Relaxed crystal structures

TaRu7 (P-6m2), relaxed in PBEsol:
{"group": "P-6m2", "cell": {"a": 5.441, "c": 4.312}, "sites": [["Ta", "1a", 0, 0, 0], ["Ru", "1d", "1/3", "2/3", 0.5], ["Ru", "3j", 0.497, 0.503, 0], ["Ru", "3k", 0.8289, 0.1711, 0.5]]}
